Relaxed structures from a DFT study of the 180° domain wall on (21-30) in wurtzite Al0.917Ga0.083N

They can include metastable forms and reference structures, such as a clean host or a free molecule. Learned potentials proposed many of the starting structures, and made any amorphous part.

The alloy with the wall at one place (Al99Ga9N108), relaxed in r2SCAN+rVV10:
216
Lattice="9.9859 0 -0.0004 0 8.226 -0.0004 -0.0013 2.9347 27.555" pbc="T T T"
N 2.604 0.233 0.363
N 7.653 0.241 0.38
Ga 4.592 0.251 0.391
Al 9.571 0.25 0.381
N 0.145 1.99 0.722
Al 2.061 1.965 0.72
N 5.178 2.028 0.728
Al 7.089 1.978 0.721
Al 4.603 5.532 1.417
N 7.641 5.533 1.394
Al 9.558 5.538 1.402
N 2.695 5.575 1.423
N 0.168 7.285 1.718
Al 2.057 7.294 1.715
Al 7.075 7.284 1.712
N 5.195 7.269 1.759
N 2.686 2.546 2.387
Al 4.575 2.591 2.402
N 7.657 2.591 2.402
Al 9.545 2.584 2.395
N 0.122 4.347 2.735
Ga 2.064 4.346 2.744
Al 7.065 4.353 2.727
N 5.169 4.345 2.753
N 2.666 7.875 3.416
Al 4.567 7.878 3.43
N 7.666 7.879 3.411
Al 9.563 7.879 3.418
N 0.174 1.414 3.749
Al 2.072 1.405 3.758
N 5.164 1.412 3.76
Al 7.064 1.406 3.75
Al 4.568 4.944 4.442
Al 9.56 4.943 4.438
N 7.67 4.967 4.404
N 2.677 4.952 4.482
N 0.175 6.704 4.77
Al 2.074 6.709 4.778
N 5.167 6.702 4.779
Al 7.067 6.712 4.766
N 7.679 1.957 5.441
Al 9.574 1.996 5.447
N 2.659 1.998 5.451
Al 4.559 1.993 5.452
N 0.169 3.763 5.787
Al 2.073 3.761 5.804
N 5.111 3.759 5.799
Ga 7.06 3.761 5.793
N 2.671 7.293 6.472
Al 4.572 7.288 6.473
N 7.662 7.284 6.465
Al 9.564 7.288 6.465
N 0.175 0.822 6.806
Al 2.074 0.824 6.81
N 5.165 0.825 6.808
Al 7.067 0.816 6.807
N 2.662 4.351 7.497
Al 4.559 4.353 7.498
N 7.678 4.365 7.531
Al 9.573 4.352 7.486
N 0.178 6.114 7.817
Al 2.074 6.116 7.823
N 5.163 6.112 7.829
Al 7.065 6.119 7.823
N 2.671 1.414 8.502
Al 4.572 1.413 8.502
N 7.661 1.413 8.496
Al 9.564 1.412 8.497
N 0.177 3.171 8.833
Al 2.073 3.172 8.844
N 5.165 3.175 8.845
Al 7.066 3.168 8.846
N 2.661 6.705 9.518
Al 4.56 6.706 9.519
N 7.678 6.732 9.494
Al 9.574 6.703 9.511
N 0.174 8.464 9.851
Al 2.073 8.467 9.854
N 5.165 8.464 9.857
Al 7.065 8.473 9.854
N 7.678 3.714 10.54
N 2.663 3.76 10.536
Al 4.559 3.757 10.536
Al 9.572 3.76 10.523
N 0.168 5.524 10.87
Al 2.073 5.523 10.872
N 5.108 5.524 10.88
Ga 7.058 5.52 10.876
Al 9.56 9.042 11.546
N 2.677 9.051 11.549
Al 4.568 9.046 11.557
N 7.663 9.049 11.555
N 0.197 2.562 11.844
Al 2.083 2.581 11.892
N 5.16 2.581 11.889
Al 7.052 2.573 11.903
N 2.671 6.12 12.567
Al 4.554 6.125 12.586
N 7.682 6.124 12.62
Al 9.564 6.132 12.567
N 0.164 7.876 12.882
Al 2.084 7.869 12.876
N 5.152 7.868 12.885
Al 7.073 7.869 12.885
N 2.665 3.189 13.563
Al 4.583 3.203 13.568
N 7.593 3.183 13.584
Ga 9.582 3.199 13.553
Al 2.105 4.928 13.901
N 5.146 4.943 13.913
Al 7.061 4.927 13.92
N 0.202 4.965 13.875
Al 0.261 8.476 14.665
N 2.177 8.467 14.661
Al 5.251 8.48 14.668
N 7.162 8.468 14.663
Al 2.757 1.975 15.002
N 4.672 1.986 15.005
Al 7.737 1.969 15.015
N 9.649 1.961 15.038
Ga 0.253 5.541 15.716
N 2.245 5.532 15.679
Al 5.24 5.539 15.7
N 7.166 5.536 15.7
Al 2.781 7.29 15.989
N 4.665 7.296 16.001
Al 7.748 7.289 15.99
N 9.635 7.333 16.016
Al 0.271 2.58 16.69
N 2.164 2.593 16.676
Al 5.261 2.588 16.678
N 7.151 2.589 16.684
Al 2.777 4.346 17.015
N 4.666 4.343 17.024
Al 7.743 4.343 17.018
N 9.635 4.315 17.061
Al 0.28 7.889 17.705
N 2.178 7.879 17.689
Al 5.251 7.884 17.701
N 7.142 7.907 17.669
Al 2.763 9.641 18.033
N 4.66 9.644 18.039
Al 7.755 9.645 18.04
N 9.657 9.638 18.049
Al 0.28 4.926 18.731
N 2.177 4.932 18.711
Al 5.25 4.933 18.722
N 7.141 4.893 18.717
Al 2.76 6.699 19.048
N 4.665 6.7 19.054
Ga 7.761 6.7 19.054
N 9.717 6.697 19.054
Al 0.264 10.224 19.739
N 2.165 10.226 19.723
Al 5.258 10.225 19.733
N 7.16 10.221 19.738
Al 2.762 3.758 20.068
N 4.66 3.759 20.075
Al 7.755 3.753 20.079
N 9.657 3.759 20.08
N 2.177 7.289 20.749
Al 0.277 7.29 20.759
Al 5.248 7.289 20.755
N 7.143 7.3 20.794
N 9.655 9.046 21.088
Al 2.763 9.054 21.075
N 4.662 9.053 21.09
Al 7.756 9.053 21.094
Al 0.265 4.349 21.771
Al 5.258 4.349 21.765
N 7.16 4.35 21.769
N 2.166 4.351 21.757
Al 2.763 6.105 22.098
N 4.662 6.108 22.109
Al 7.757 6.108 22.113
N 9.656 6.111 22.102
N 2.15 9.668 22.742
Al 0.254 9.64 22.784
Al 5.269 9.643 22.78
N 7.168 9.645 22.787
Al 2.763 3.182 23.111
N 4.664 3.176 23.118
Al 7.756 3.179 23.125
N 9.654 3.178 23.125
Al 0.256 6.695 23.801
N 2.152 6.653 23.791
Al 5.272 6.689 23.799
N 7.169 6.692 23.807
Ga 2.774 8.458 24.121
N 4.725 8.457 24.14
Al 7.756 8.458 24.135
N 9.655 8.458 24.137
Al 0.267 3.76 24.823
N 2.162 3.762 24.806
Al 5.26 3.763 24.815
N 7.153 3.766 24.82
Al 2.768 5.509 25.157
N 4.664 5.522 25.162
Al 7.763 5.518 25.163
N 9.651 5.516 25.156
Al 0.246 9.057 25.843
N 2.123 9.085 25.833
Al 5.287 9.055 25.843
N 7.172 9.054 25.836
Al 2.743 10.811 26.138
N 4.658 10.788 26.11
Al 7.747 10.808 26.147
N 9.662 10.81 26.151
Al 0.242 6.135 26.834
N 2.157 6.084 26.824
Al 5.272 6.143 26.828
N 7.187 6.122 26.834
Ga 2.747 7.859 27.163
N 4.737 7.881 27.186
Al 7.744 7.861 27.169
N 9.661 7.871 27.175

The alloy with the wall at one place (Al99Ga9N108), relaxed in r2SCAN+rVV10:
216
Lattice="9.9859 0 0.0003 0 8.226 -0.0005 0.0007 2.9346 27.555" pbc="T T T"
N 2.661 0.241 0.376
N 7.65 0.245 0.37
Al 4.573 0.256 0.377
Al 9.565 0.252 0.377
N 0.175 1.963 0.75
Al 2.087 1.971 0.725
N 5.154 1.987 0.716
Al 7.069 1.977 0.713
N 2.658 5.537 1.405
Al 4.584 5.54 1.41
N 7.58 5.534 1.396
Ga 9.573 5.544 1.428
N 0.194 7.334 1.724
Al 2.077 7.288 1.706
N 5.157 7.299 1.715
Al 7.044 7.294 1.695
N 2.675 2.59 2.396
Al 4.565 2.589 2.388
N 7.66 2.595 2.386
Al 9.553 2.582 2.403
Al 2.082 4.348 2.729
N 5.155 4.345 2.739
Al 7.047 4.345 2.726
N 0.193 4.316 2.768
N 2.657 7.883 3.409
Al 4.553 7.888 3.408
N 7.673 7.906 3.371
Al 9.566 7.889 3.42
Al 2.07 1.417 3.749
N 5.163 1.415 3.748
Al 7.063 1.421 3.746
N 0.17 1.419 3.763
N 2.658 4.936 4.431
Al 4.552 4.931 4.431
N 7.674 4.894 4.418
Al 9.568 4.932 4.443
N 0.165 6.7 4.767
Al 2.072 6.702 4.762
N 5.103 6.701 4.763
Ga 7.057 6.701 4.761
N 2.667 2.003 5.438
Al 4.568 2 5.442
N 7.658 1.996 5.445
Al 9.56 2.002 5.453
N 0.171 3.76 5.796
Al 2.07 3.761 5.783
N 5.162 3.762 5.781
Al 7.063 3.755 5.786
N 2.654 7.292 6.463
Al 4.555 7.292 6.466
N 7.675 7.302 6.502
Al 9.57 7.29 6.469
N 0.17 0.828 6.807
Al 2.069 0.831 6.789
N 5.163 0.823 6.794
Al 7.062 0.829 6.802
N 2.666 4.353 7.472
Al 4.567 4.351 7.473
N 7.659 4.351 7.476
Al 9.561 4.351 7.484
N 0.17 6.112 7.824
Al 2.069 6.108 7.811
N 5.162 6.111 7.81
Al 7.062 6.109 7.822
N 2.683 1.445 8.456
Al 4.579 1.416 8.491
N 7.649 1.42 8.496
Al 9.549 1.419 8.496
N 0.169 3.176 8.838
Al 2.069 3.184 8.826
N 5.164 3.182 8.827
Al 7.062 3.182 8.832
N 2.68 6.657 9.503
Al 4.577 6.694 9.508
N 7.648 6.692 9.517
Al 9.545 6.694 9.514
Ga 2.059 8.463 9.835
N 5.161 8.456 9.842
Al 7.062 8.458 9.844
N 0.109 8.463 9.857
N 2.666 3.763 10.524
Al 4.562 3.765 10.523
N 7.668 3.769 10.523
Al 9.56 3.761 10.537
N 0.168 5.524 10.871
Al 2.061 5.513 10.866
N 5.166 5.518 10.869
Al 7.057 5.517 10.876
N 7.65 9.05 11.541
Al 4.584 9.053 11.546
N 2.705 9.094 11.55
Al 9.532 9.063 11.562
N 5.173 2.572 11.816
Al 7.083 2.579 11.847
N 0.156 2.579 11.866
Al 2.077 2.591 11.861
N 2.665 6.09 12.533
Al 4.58 6.143 12.541
N 7.64 6.12 12.547
Al 9.556 6.138 12.544
N 0.093 7.88 12.899
Ga 2.081 7.864 12.877
N 5.159 7.875 12.884
Al 7.078 7.861 12.877
N 2.172 3.176 13.648
N 7.224 3.169 13.627
Al 0.251 3.188 13.652
Ga 5.238 3.183 13.653
Al 2.75 4.904 13.989
Al 7.755 4.908 13.984
N 9.669 4.926 13.982
N 4.662 4.962 14.001
Al 0.23 8.475 14.682
N 2.136 8.507 14.693
Al 5.264 8.465 14.671
N 7.183 8.47 14.657
Al 2.754 2.004 14.988
N 4.639 1.965 15.018
Al 7.767 1.992 14.972
N 9.651 2.006 14.991
Al 0.257 5.524 15.661
N 2.144 5.486 15.661
Al 5.277 5.521 15.67
N 7.168 5.521 15.66
Ga 2.772 7.281 16.014
N 4.715 7.28 16.008
Al 7.755 7.287 15.99
N 9.649 7.281 16.013
Al 0.265 2.59 16.687
N 2.164 2.586 16.691
Al 5.259 2.584 16.693
N 7.157 2.586 16.667
Al 2.762 4.341 17.027
N 4.662 4.347 17.017
Al 7.756 4.34 17.014
N 9.654 4.349 17.024
Al 0.267 7.878 17.703
Al 5.26 7.878 17.71
N 7.15 7.9 17.668
N 2.158 7.888 17.751
Al 2.76 9.645 18.048
N 4.66 9.638 18.044
Al 7.753 9.645 18.029
N 9.653 9.638 18.037
Al 0.276 4.929 18.715
N 2.176 4.934 18.72
Al 5.246 4.93 18.717
N 7.141 4.891 18.704
Al 2.761 6.696 19.073
N 4.665 6.697 19.059
Ga 7.76 6.695 19.057
N 9.709 6.695 19.06
Al 0.262 10.223 19.733
N 2.163 10.227 19.742
Al 5.256 10.223 19.738
N 7.159 10.218 19.727
Al 2.76 3.759 20.079
N 4.66 3.757 20.076
Al 7.753 3.751 20.071
N 9.655 3.759 20.07
Al 0.276 7.288 20.758
N 2.174 7.286 20.767
Al 5.246 7.287 20.759
N 7.141 7.3 20.793
N 4.657 9.05 21.091
N 9.656 9.046 21.088
Al 2.761 9.051 21.093
Al 7.754 9.054 21.085
Al 0.261 4.347 21.764
N 2.162 4.348 21.771
Al 5.256 4.347 21.768
N 7.159 4.349 21.76
Al 2.761 6.106 22.115
N 4.656 6.105 22.108
Al 7.754 6.104 22.108
N 9.656 6.11 22.102
Al 0.275 9.64 22.777
N 2.174 9.639 22.79
Al 5.245 9.639 22.787
N 7.141 9.668 22.755
Al 2.762 3.176 23.124
N 4.659 3.177 23.125
Al 7.754 3.181 23.117
N 9.655 3.168 23.116
Al 0.277 6.692 23.79
N 2.175 6.69 23.811
Al 5.246 6.694 23.801
N 7.139 6.655 23.796
Al 2.761 8.456 24.143
N 4.663 8.459 24.144
Ga 7.762 8.457 24.138
N 9.716 8.459 24.138
Al 0.267 3.75 24.813
N 2.161 3.762 24.821
Al 5.259 3.756 24.823
N 7.153 3.755 24.815
N 9.633 5.499 25.107
Al 2.775 5.514 25.166
N 4.664 5.514 25.159
Al 7.744 5.51 25.161
N 2.171 9.047 25.847
Al 0.285 9.069 25.839
Al 5.251 9.058 25.847
N 7.13 9.067 25.872
Al 2.753 10.803 26.148
Al 7.743 10.805 26.145
N 9.668 10.807 26.149
N 4.67 10.807 26.151
Ga 0.243 6.135 26.82
N 2.23 6.118 26.849
Al 5.245 6.137 26.834
N 7.164 6.124 26.83
N 9.626 7.904 27.138
Al 2.767 7.862 27.179
N 4.678 7.874 27.181
Al 7.721 7.862 27.174

The alloy with the wall at one place (Al99Ga9N108), relaxed in r2SCAN+rVV10:
216
Lattice="9.9859 0 0 0 8.226 0 0.0016 2.9329 27.5551" pbc="T T T"
N 2.663 0.241 0.376
N 7.651 0.246 0.37
Al 4.574 0.256 0.377
Al 9.566 0.252 0.377
N 0.176 1.963 0.75
Al 2.089 1.971 0.725
N 5.155 1.987 0.716
Al 7.071 1.977 0.714
N 2.659 5.537 1.406
Al 4.586 5.54 1.411
N 7.581 5.534 1.396
Ga 9.575 5.544 1.428
N 0.195 7.334 1.724
Al 2.078 7.289 1.706
N 5.159 7.299 1.715
Al 7.046 7.294 1.695
N 2.677 2.59 2.396
Al 4.566 2.589 2.389
N 7.661 2.596 2.386
Al 9.555 2.582 2.402
Al 2.084 4.348 2.73
N 5.156 4.345 2.74
Al 7.049 4.345 2.727
N 0.195 4.316 2.769
N 2.659 7.883 3.409
Al 4.554 7.888 3.409
N 7.674 7.906 3.371
Al 9.568 7.889 3.42
Al 2.071 1.417 3.749
N 5.165 1.415 3.748
Al 7.065 1.421 3.746
N 0.172 1.419 3.762
N 2.659 4.935 4.432
Al 4.554 4.931 4.433
N 7.676 4.893 4.419
Al 9.57 4.931 4.444
N 0.167 6.7 4.766
Al 2.074 6.702 4.762
N 5.105 6.701 4.762
Ga 7.059 6.701 4.761
N 2.669 2.003 5.437
Al 4.57 2 5.442
N 7.659 1.996 5.445
Al 9.562 2.002 5.452
N 0.173 3.76 5.797
Al 2.072 3.76 5.785
N 5.164 3.762 5.783
Al 7.065 3.755 5.788
N 2.656 7.292 6.463
Al 4.557 7.291 6.466
N 7.677 7.301 6.501
Al 9.572 7.289 6.468
N 0.172 0.827 6.805
Al 2.071 0.83 6.788
N 5.166 0.822 6.793
Al 7.064 0.828 6.802
N 2.668 4.353 7.475
Al 4.57 4.352 7.477
N 7.66 4.351 7.48
Al 9.564 4.35 7.487
N 0.172 6.112 7.822
Al 2.07 6.109 7.809
N 5.164 6.114 7.811
Al 7.062 6.11 7.819
N 2.686 1.442 8.454
Al 4.58 1.417 8.488
N 7.651 1.417 8.495
Al 9.55 1.418 8.492
N 0.171 3.171 8.84
Al 2.071 3.179 8.827
N 5.165 3.18 8.831
Al 7.063 3.176 8.833
N 2.687 6.662 9.503
Al 4.578 6.695 9.515
N 7.654 6.698 9.514
Al 9.545 6.692 9.516
Ga 2.06 8.462 9.839
N 5.169 8.456 9.839
N 0.116 8.458 9.852
Al 7.064 8.459 9.852
N 2.671 3.761 10.528
Al 4.562 3.774 10.528
N 7.672 3.761 10.526
Al 9.558 3.764 10.539
N 0.151 5.515 10.842
Al 2.072 5.504 10.832
N 5.158 5.516 10.847
Al 7.079 5.507 10.839
N 2.694 9.112 11.525
Al 4.598 9.079 11.516
N 7.645 9.062 11.527
Al 9.557 9.08 11.534
N 5.18 2.583 11.824
N 0.162 2.584 11.873
Al 2.077 2.59 11.869
Al 7.085 2.575 11.857
Al 0.247 6.123 12.627
N 2.158 6.075 12.618
Al 5.266 6.13 12.624
N 7.18 6.106 12.623
Ga 2.749 7.846 12.976
Al 7.742 7.845 12.962
N 4.739 7.875 12.956
N 9.66 7.858 12.965
N 7.23 3.177 13.635
Al 0.252 3.184 13.66
N 2.178 3.181 13.654
Ga 5.237 3.187 13.662
Al 2.759 4.926 13.959
Al 7.773 4.931 13.953
N 9.657 4.939 13.965
N 4.643 4.988 13.973
Al 0.246 8.464 14.643
Al 5.287 8.463 14.641
N 7.176 8.469 14.64
N 2.126 8.503 14.663
Al 2.753 2.01 14.992
N 4.643 1.964 15.021
Al 7.768 1.999 14.978
N 9.657 1.999 14.992
Al 0.257 5.524 15.667
N 2.149 5.483 15.659
Al 5.275 5.526 15.67
N 7.172 5.52 15.655
Ga 2.772 7.282 16.017
N 4.721 7.289 16.004
Al 7.756 7.285 15.996
N 9.656 7.286 16.009
Al 0.266 2.584 16.688
N 2.164 2.583 16.694
Al 5.26 2.583 16.694
N 7.158 2.584 16.671
Al 2.762 4.341 17.023
N 4.663 4.347 17.013
Al 7.755 4.341 17.009
N 9.655 4.346 17.022
Al 0.267 7.879 17.699
Al 5.261 7.881 17.707
N 7.152 7.902 17.669
N 2.159 7.89 17.75
N 4.662 9.639 18.047
Al 7.755 9.646 18.032
N 9.654 9.638 18.04
Al 2.762 9.645 18.051
Al 0.277 4.928 18.714
N 2.178 4.933 18.719
Al 5.247 4.931 18.715
N 7.142 4.891 18.703
Al 2.763 6.696 19.072
N 4.667 6.698 19.057
Ga 7.762 6.695 19.057
N 9.711 6.694 19.058
Al 0.264 10.223 19.734
N 2.164 10.228 19.744
Al 5.258 10.223 19.74
N 7.16 10.219 19.729
Al 2.762 3.76 20.079
N 4.661 3.758 20.075
Al 7.754 3.752 20.07
N 9.656 3.76 20.069
Al 0.277 7.288 20.757
N 2.175 7.287 20.766
Al 5.247 7.287 20.758
N 7.143 7.3 20.792
N 9.658 9.046 21.088
Al 2.763 9.051 21.094
N 4.658 9.05 21.091
Al 7.755 9.054 21.086
Al 0.263 4.348 21.764
N 2.164 4.349 21.771
Al 5.258 4.348 21.768
N 7.161 4.349 21.759
Al 2.763 6.106 22.114
N 4.658 6.106 22.108
Al 7.756 6.104 22.107
N 9.657 6.111 22.101
Al 0.276 9.64 22.777
N 2.176 9.639 22.79
Al 5.246 9.639 22.787
N 7.143 9.668 22.756
Al 2.763 3.176 23.123
N 4.661 3.178 23.124
Al 7.755 3.182 23.117
N 9.657 3.169 23.116
Al 0.278 6.693 23.79
N 2.176 6.69 23.811
Al 5.248 6.695 23.801
N 7.14 6.655 23.795
Al 2.763 8.456 24.143
N 4.664 8.459 24.145
Ga 7.764 8.457 24.138
N 9.717 8.46 24.138
Al 0.269 3.75 24.812
N 2.163 3.763 24.82
Al 5.26 3.756 24.823
N 7.154 3.755 24.815
N 9.635 5.5 25.106
Al 2.776 5.514 25.166
N 4.665 5.514 25.159
Al 7.746 5.51 25.161
N 2.173 9.047 25.847
Al 0.286 9.069 25.839
Al 5.252 9.058 25.848
N 7.131 9.067 25.873
Al 2.755 10.803 26.148
Al 7.745 10.805 26.145
N 9.669 10.808 26.148
N 4.672 10.807 26.151
Ga 0.245 6.135 26.82
N 2.232 6.118 26.849
Al 5.246 6.137 26.834
N 7.166 6.124 26.83
N 9.628 7.904 27.138
Al 2.769 7.863 27.18
N 4.68 7.874 27.182
Al 7.722 7.862 27.174

The alloy with the wall at one place (Al99Ga9N108), relaxed in r2SCAN+rVV10:
216
Lattice="9.9859 0 0 0 8.226 0 0.0016 2.9329 27.5551" pbc="T T T"
N 2.666 0.241 0.377
N 7.654 0.245 0.372
Al 4.577 0.256 0.379
Al 9.569 0.252 0.379
Al 2.091 1.971 0.726
N 5.158 1.987 0.717
Al 7.073 1.977 0.715
N 0.179 1.963 0.751
N 2.662 5.537 1.407
Al 4.589 5.54 1.412
N 7.584 5.534 1.397
Ga 9.577 5.544 1.429
N 0.198 7.334 1.726
Al 2.081 7.288 1.707
N 5.161 7.299 1.716
Al 7.049 7.294 1.697
N 2.679 2.59 2.397
Al 4.569 2.588 2.389
N 7.664 2.595 2.387
Al 9.557 2.582 2.403
Al 2.086 4.348 2.731
N 5.159 4.345 2.741
Al 7.051 4.344 2.728
N 0.198 4.316 2.77
N 2.661 7.883 3.411
Al 4.557 7.888 3.41
N 7.677 7.906 3.373
Al 9.57 7.889 3.422
Al 2.074 1.417 3.75
N 5.167 1.415 3.749
Al 7.067 1.421 3.747
N 0.174 1.419 3.763
N 2.662 4.935 4.433
Al 4.557 4.93 4.433
N 7.678 4.893 4.42
Al 9.572 4.932 4.445
N 0.169 6.699 4.769
Al 2.076 6.701 4.765
N 5.108 6.7 4.764
Ga 7.061 6.701 4.763
N 2.672 2.003 5.439
Al 4.572 2 5.442
N 7.662 1.996 5.445
Al 9.564 2.002 5.453
N 0.175 3.76 5.798
Al 2.075 3.76 5.786
N 5.166 3.761 5.783
Al 7.067 3.755 5.788
N 2.658 7.291 6.466
Al 4.559 7.291 6.468
N 7.68 7.301 6.503
Al 9.574 7.29 6.471
N 0.174 0.828 6.806
Al 2.073 0.83 6.789
N 5.168 0.822 6.793
Al 7.066 0.829 6.802
N 2.67 4.352 7.476
Al 4.571 4.351 7.475
N 7.663 4.351 7.479
Al 9.565 4.351 7.486
N 0.174 6.111 7.827
Al 2.073 6.107 7.815
N 5.166 6.112 7.812
Al 7.066 6.109 7.824
N 2.687 1.443 8.455
Al 4.582 1.415 8.489
N 7.653 1.42 8.494
Al 9.552 1.419 8.493
N 0.173 3.174 8.839
Al 2.075 3.181 8.831
N 5.167 3.179 8.829
Al 7.067 3.18 8.836
N 2.685 6.657 9.51
Al 4.582 6.694 9.513
N 7.653 6.696 9.52
Al 9.552 6.693 9.519
Ga 2.064 8.465 9.835
N 5.166 8.459 9.841
Al 7.066 8.463 9.844
N 0.113 8.464 9.855
N 2.665 3.753 10.531
Al 4.567 3.765 10.519
N 7.667 3.764 10.527
Al 9.564 3.764 10.531
N 0.171 5.526 10.877
Al 2.07 5.508 10.867
N 5.166 5.519 10.873
Al 7.062 5.518 10.87
Al 4.59 9.046 11.543
N 2.706 9.096 11.549
N 7.65 9.057 11.541
Al 9.537 9.054 11.557
N 5.19 2.575 11.841
N 0.165 2.581 11.887
Al 2.057 2.593 11.894
Al 7.074 2.59 11.885
N 2.688 6.062 12.565
Al 4.575 6.12 12.573
N 7.659 6.109 12.563
Al 9.544 6.117 12.575
N 0.095 7.873 12.894
Ga 2.088 7.86 12.87
N 5.158 7.869 12.879
Al 7.083 7.865 12.87
N 2.602 3.178 13.581
Ga 4.591 3.202 13.557
N 7.651 3.191 13.562
Al 9.569 3.202 13.567
N 0.144 4.942 13.908
Al 2.059 4.915 13.907
Al 7.089 4.928 13.905
N 5.179 4.975 13.917
Al 0.235 8.481 14.673
N 2.136 8.498 14.687
Al 5.268 8.468 14.663
N 7.182 8.466 14.652
Al 2.747 1.981 15.021
N 4.658 1.951 15.038
Al 7.747 1.976 15.001
N 9.658 1.994 15.01
Al 0.242 5.534 15.699
N 2.159 5.491 15.689
Al 5.274 5.531 15.706
N 7.195 5.531 15.69
Ga 2.777 7.275 16.011
N 4.717 7.284 16.006
Al 7.764 7.286 15.988
N 9.652 7.289 16.012
Al 0.269 2.59 16.681
N 2.163 2.588 16.697
Al 5.264 2.586 16.688
N 7.156 2.592 16.674
Al 2.768 4.342 17.024
N 4.662 4.344 17.019
Al 7.764 4.343 17.013
N 9.655 4.344 17.03
Al 0.272 7.885 17.704
Al 5.264 7.885 17.71
N 7.154 7.907 17.666
N 2.163 7.891 17.751
N 4.664 9.642 18.047
Al 7.758 9.648 18.034
N 9.657 9.642 18.04
Al 2.765 9.645 18.054
Al 0.282 4.928 18.72
N 2.182 4.932 18.723
Al 5.251 4.931 18.721
N 7.145 4.891 18.708
Al 2.765 6.697 19.071
N 4.67 6.698 19.057
Ga 7.763 6.697 19.054
N 9.714 6.696 19.058
Al 0.266 10.225 19.735
N 2.167 10.229 19.746
Al 5.261 10.224 19.74
N 7.163 10.221 19.73
Al 2.764 3.76 20.082
N 4.664 3.758 20.079
Al 7.757 3.753 20.073
N 9.659 3.761 20.073
Al 0.28 7.288 20.758
N 2.178 7.287 20.767
Al 5.251 7.288 20.759
N 7.146 7.301 20.793
N 9.661 9.047 21.09
Al 2.765 9.051 21.095
N 4.661 9.05 21.092
Al 7.758 9.055 21.087
Al 0.266 4.348 21.767
N 2.167 4.349 21.774
Al 5.261 4.348 21.771
N 7.164 4.35 21.763
Al 2.766 6.107 22.115
N 4.661 6.106 22.109
Al 7.758 6.105 22.108
N 9.66 6.111 22.102
Al 0.279 9.64 22.778
N 2.178 9.639 22.791
Al 5.249 9.639 22.788
N 7.146 9.668 22.757
Al 2.766 3.176 23.126
N 4.664 3.178 23.126
Al 7.758 3.182 23.119
N 9.66 3.169 23.118
Al 0.281 6.693 23.791
N 2.179 6.691 23.812
Al 5.251 6.695 23.802
N 7.143 6.655 23.797
Al 2.766 8.456 24.145
N 4.667 8.459 24.146
Ga 7.767 8.457 24.139
N 9.72 8.46 24.14
Al 0.272 3.75 24.814
N 2.166 3.763 24.823
Al 5.263 3.756 24.825
N 7.157 3.756 24.817
N 9.637 5.5 25.108
Al 2.779 5.515 25.168
N 4.668 5.515 25.16
Al 7.748 5.51 25.162
N 2.175 9.047 25.849
Al 0.289 9.069 25.84
Al 5.255 9.058 25.849
N 7.134 9.067 25.874
Al 7.748 10.805 26.146
N 9.672 10.808 26.15
Al 2.757 10.803 26.15
N 4.675 10.807 26.153
Ga 0.248 6.135 26.821
Al 5.249 6.137 26.835
N 7.168 6.124 26.831
N 2.235 6.118 26.85
N 9.631 7.904 27.14
Al 2.772 7.862 27.181
N 4.683 7.874 27.183
Al 7.725 7.863 27.175
